Relaxed structures: R-3m Ba3V2O8(01-12) on Cc BiScO3(010)

2 cells of Ba3V2O8(01-12) on 1 of BiScO3(010), with [2-201] along [100]; the film is strained by +3.5% and +0.8% in the plane and −1.5% along its normal. The learned potential PET-MAD placed the film on the substrate, for up to three pairs of terminations. DFT then relaxed up to 6 Å on each side of the interface, with the rest of the substrate held and the rest of the film rigid, and the same atoms of each slab alone.

The interface (24 Ba, 28 Bi, 148 O, 28 Sc and 16 V atoms), relaxed in r2SCAN+rVV10:
244
Lattice="9.8554 0 0 3.1643 9.5394 0 0 0 51.84" pbc="T T F"
O 7.744 7.409 6.558
O 2.59 7.514 6.608
O 6.696 0.191 6.892
O 5.26 9.184 6.922
O 3.398 2.335 7.354
Bi 4.428 7.354 7.446
Bi 7.872 9.281 7.405
O 6.529 4.521 7.606
Sc 11.245 8.618 7.745
Sc 7.896 6.057 7.932
Sc 1.803 1.287 8.005
Bi 7.828 2.641 8.149
Sc 4.739 3.571 8.072
O 9.546 0.689 8.247
Bi 11.278 4.926 8.27
O 10.018 6.947 8.344
O 9.033 4.473 8.748
O 5.853 2.31 9.149
O 3.651 4.884 9.084
O 1.302 2.957 9.265
O 3.156 7.679 9.338
O 7.553 7.339 9.498
O 2.153 0.262 9.716
O 10.587 9.199 9.764
Bi 9.796 0.09 10.307
O 8.321 2.323 10.312
O 11.109 5.437 10.39
Bi 9.661 7.333 10.456
Sc 9.81 3.663 10.72
Sc 6.537 1.275 10.811
Sc 3.261 6.061 10.757
Sc 6.406 8.463 10.843
Bi 3.117 2.504 11.087
O 4.633 0.48 11.198
Bi 6.526 4.78 11.185
O 5.16 6.797 11.235
O 1.119 2.531 12.024
O 3.684 4.45 12.013
O 8.568 4.82 11.991
O 6.078 2.873 12.068
O 2.702 7.301 12.445
O 7.661 7.643 12.401
O 6.986 0.05 12.478
O 5.266 9.22 12.456
Bi 4.948 0.025 13.332
O 3.53 2.054 13.282
O 6.171 5.288 13.285
Bi 4.718 7.301 13.348
Sc 1.598 1.283 13.691
Sc 4.845 3.665 13.653
Sc 8.108 6.053 13.674
Sc 11.355 8.434 13.711
Bi 8.063 2.531 14.016
Bi 1.602 4.795 14.033
O 9.517 0.518 14.079
O 10.04 6.824 14.082
O 6.047 2.531 14.92
O 8.611 4.45 14.908
O 3.641 4.82 14.886
O 1.151 2.873 14.964
O 7.629 7.301 15.34
O 2.733 7.643 15.296
O 2.059 0.05 15.374
O 10.193 9.22 15.352
Bi 0.02 0.025 16.227
O 8.457 2.054 16.178
O 11.099 5.288 16.181
Bi 9.646 7.301 16.244
Sc 9.773 3.665 16.549
Sc 6.526 1.283 16.586
Sc 3.18 6.053 16.569
Sc 6.427 8.434 16.607
Bi 3.136 2.531 16.912
Bi 6.53 4.795 16.928
O 4.589 0.518 16.975
O 5.112 6.824 16.977
O 1.119 2.531 17.815
O 3.684 4.45 17.804
O 8.568 4.82 17.782
O 6.078 2.873 17.859
O 2.702 7.301 18.236
O 7.661 7.643 18.192
O 5.266 9.22 18.247
O 6.986 0.05 18.269
Bi 4.948 0.025 19.123
O 3.53 2.054 19.074
O 6.171 5.288 19.076
Bi 4.718 7.301 19.139
Sc 4.845 3.665 19.444
Sc 1.598 1.283 19.482
Sc 8.108 6.053 19.465
Sc 11.355 8.434 19.502
Bi 8.063 2.531 19.807
Bi 1.602 4.795 19.824
O 9.517 0.518 19.87
O 10.04 6.824 19.873
O 6.047 2.531 20.711
O 8.611 4.45 20.7
O 3.641 4.82 20.677
O 1.151 2.873 20.755
O 7.616 7.336 21.127
O 2.662 7.646 21.119
O 10.142 9.251 21.078
O 2.066 0.096 21.23
O 8.494 2.03 21.922
Bi 9.855 0.035 21.976
O 11.117 5.248 21.965
Bi 9.656 7.354 22.005
Sc 9.786 3.657 22.327
Sc 6.573 1.296 22.418
Sc 3.173 6.03 22.374
Sc 6.451 8.421 22.429
O 4.587 0.583 22.747
Bi 3.192 2.503 22.707
Bi 6.489 4.763 22.786
O 4.949 7.1 22.877
O 3.971 4.428 23.416
O 1.095 2.458 23.592
O 8.609 4.784 23.601
O 6.228 2.874 23.741
O 7.779 7.652 23.912
O 10.272 9.522 23.886
O 2.556 6.934 24.143
O 5.734 9.187 24.449
O 6.201 5.435 24.842
Bi 4.795 0.053 24.919
O 3.538 2.108 24.885
Sc 11.332 8.345 25.006
Sc 1.395 1.205 25.148
Sc 8.273 6.063 25.097
Bi 4.595 7.34 25.068
Sc 4.893 3.77 25.228
O 3.174 9.304 25.551
O 9.89 7.203 25.807
Bi 1.525 4.502 25.889
Bi 7.937 2.892 26.374
O 3.506 4.643 26.376
O 1.255 2.5 26.614
O 5.924 2.979 26.813
O 8.309 4.903 26.751
O 7.303 9.027 27.385
O 10.906 4.776 27.969
Ba 3.593 2.4 28.053
O 4.877 7.886 28.182
Ba 9.572 7.127 28.298
O 8.677 2.636 28.396
V 6.348 8.476 28.72
V 9.967 3.695 28.975
O 7.249 7.3 29.648
O 10.297 9.351 29.603
O 3.757 4.529 29.711
O 2.816 0.252 29.775
Ba 6.418 4.686 29.82
O 11.905 6.957 29.755
Ba 3.156 9.467 29.765
O 5.471 2.172 29.871
O 1.088 2.717 29.936
O 9.225 4.791 30.031
V 6.475 1.016 30.634
V 3.077 5.849 30.576
O 4.347 6.722 31.316
O 7.729 1.833 31.457
Ba 3.333 2.406 31.632
Ba 9.9 7.129 31.721
O 5.481 0.212 31.785
O 2.091 5.149 31.805
O 1.028 0.643 32.164
O 7.531 5.448 32.183
Ba 6.331 8.186 32.276
Ba 9.655 3.39 32.415
O 5.273 3.869 32.669
O 11.778 8.612 32.709
V 6.538 4.738 33.393
V 3.193 9.508 33.393
O 3.681 0.896 34.056
O 2.107 3.167 34.054
O 10.191 5.665 34.056
O 8.617 7.936 34.054
Ba 6.467 1.047 34.224
Ba 3.122 5.816 34.224
O 9.248 1.211 34.396
O 7.457 3.699 34.404
O 5.902 5.981 34.396
O 4.111 8.468 34.404
V 3.035 2.133 35.062
V 9.545 6.902 35.062
O 4.26 3.057 35.817
O 10.77 7.826 35.817
Ba 9.75 3.469 36.066
Ba 6.404 8.239 36.066
O 2.046 1.386 36.248
O 8.556 6.155 36.248
O 7.452 1.806 36.65
O 4.106 6.575 36.65
Ba 6.251 4.504 36.836
Ba 12.761 9.274 36.836
O 5.218 0.158 37.09
O 1.873 4.928 37.09
V 6.457 1.068 37.838
V 3.112 5.838 37.838
O 10.11 1.995 38.501
O 8.536 4.266 38.499
O 6.764 6.765 38.501
O 5.19 9.036 38.499
Ba 3.04 2.146 38.669
Ba 9.55 6.916 38.669
O 7.375 0.029 38.849
O 5.821 2.311 38.841
O 4.03 4.798 38.849
O 2.475 7.08 38.841
V 9.464 3.232 39.507
V 6.118 8.002 39.507
O 10.705 4.121 40.253
O 7.36 8.891 40.253
Ba 6.313 4.572 40.582
Ba 12.822 9.341 40.582
O 8.464 2.506 40.698
O 5.119 7.276 40.698
O 3.99 2.913 41.119
O 10.5 7.683 41.119
Ba 6.138 0.841 41.222
Ba 2.793 5.61 41.222
O 1.825 1.241 41.608
O 8.335 6.011 41.608
V 3.045 2.18 42.355
V 9.555 6.95 42.355
O 6.606 2.996 42.883
O 3.26 7.765 42.883
Ba 9.434 3.394 43.014
Ba 6.088 8.164 43.014
O 4.103 1.115 43.197
O 10.612 5.885 43.197
O 2.353 3.472 43.262
O 8.863 8.242 43.262
O 8.55 0.702 43.352
O 5.205 5.472 43.352
V 6.21 4.213 44.075
V 12.72 8.982 44.075
O 7.718 4.752 44.565
O 4.372 9.522 44.565
Ba 6.26 0.896 44.716
Ba 2.915 5.665 44.716
O 5.395 3.402 45.315
O 11.905 8.171 45.315

The strained slab of R-3m Ba3V2O8(01-12) alone (24 Ba, 64 O and 16 V atoms), relaxed in r2SCAN+rVV10:
104
Lattice="9.8554 0 0 3.1643 9.5394 0 0 0 32" pbc="T T F"
O 10.609 4.553 7.146
O 7.239 9.344 7.138
Ba 3.233 2.314 7.726
Ba 9.754 7.074 7.726
O 8.303 3.18 7.907
O 4.95 7.953 7.908
V 9.797 3.756 8.396
V 6.446 8.531 8.389
O 0.956 2.52 9.146
O 7.469 7.292 9.124
O 3.789 4.502 9.192
O 10.296 9.27 9.19
O 5.385 2.094 9.255
O 11.896 6.864 9.257
Ba 6.561 4.585 9.447
Ba 3.213 9.354 9.45
O 2.872 0.213 9.57
O 9.383 4.987 9.566
V 6.435 1.021 10.099
V 3.091 5.791 10.102
O 7.65 1.956 10.861
O 4.304 6.727 10.865
Ba 3.349 2.379 11.22
Ba 9.858 7.15 11.221
O 5.485 0.285 11.33
O 2.14 5.054 11.331
O 1.033 0.69 11.762
O 7.541 5.46 11.76
Ba 9.681 3.406 11.867
Ba 6.335 8.178 11.867
O 5.283 3.871 12.201
O 11.794 8.641 12.199
V 6.533 4.742 12.95
V 3.187 9.512 12.95
O 3.675 0.9 13.613
O 2.102 3.171 13.611
O 10.185 5.67 13.613
O 8.611 7.941 13.611
Ba 6.462 1.051 13.781
Ba 3.116 5.821 13.781
O 9.242 1.216 13.953
O 7.451 3.703 13.961
O 5.897 5.985 13.953
O 4.106 8.473 13.961
V 3.03 2.137 14.619
V 9.54 6.907 14.619
O 4.254 3.061 15.374
O 10.764 7.831 15.374
Ba 9.744 3.474 15.623
Ba 6.399 8.243 15.623
O 2.041 1.39 15.805
O 8.551 6.16 15.805
O 7.446 1.81 16.207
O 4.101 6.58 16.207
Ba 6.245 4.508 16.393
Ba 12.755 9.278 16.393
O 5.213 0.163 16.647
O 1.867 4.932 16.647
V 6.452 1.073 17.395
V 3.106 5.842 17.395
O 10.104 2 18.058
O 8.53 4.271 18.056
O 6.758 6.77 18.058
O 5.184 9.041 18.056
Ba 3.035 2.151 18.226
Ba 9.545 6.921 18.226
O 7.37 0.033 18.406
O 5.815 2.315 18.398
O 4.024 4.803 18.406
O 2.47 7.085 18.398
V 9.458 3.237 19.064
V 6.113 8.007 19.064
O 10.7 4.126 19.81
O 7.354 8.895 19.81
Ba 6.307 4.576 20.139
Ba 12.817 9.346 20.139
O 8.459 2.511 20.255
O 5.113 7.281 20.255
O 3.985 2.917 20.676
O 10.495 7.687 20.676
Ba 6.133 0.845 20.779
Ba 2.787 5.615 20.779
O 1.82 1.246 21.165
O 8.329 6.015 21.165
V 3.039 2.185 21.912
V 9.549 6.955 21.912
O 6.6 3 22.44
O 3.255 7.77 22.44
Ba 9.428 3.398 22.571
Ba 6.082 8.168 22.571
O 4.097 1.12 22.754
O 2.347 3.476 22.819
O 10.607 5.889 22.754
O 8.857 8.246 22.819
O 8.545 0.707 22.909
O 5.199 5.476 22.909
V 6.204 4.217 23.633
V 12.714 8.987 23.633
O 7.712 4.756 24.122
O 4.367 9.526 24.122
Ba 6.255 0.9 24.273
Ba 2.909 5.67 24.273
O 5.39 3.406 24.872
O 11.899 8.176 24.872
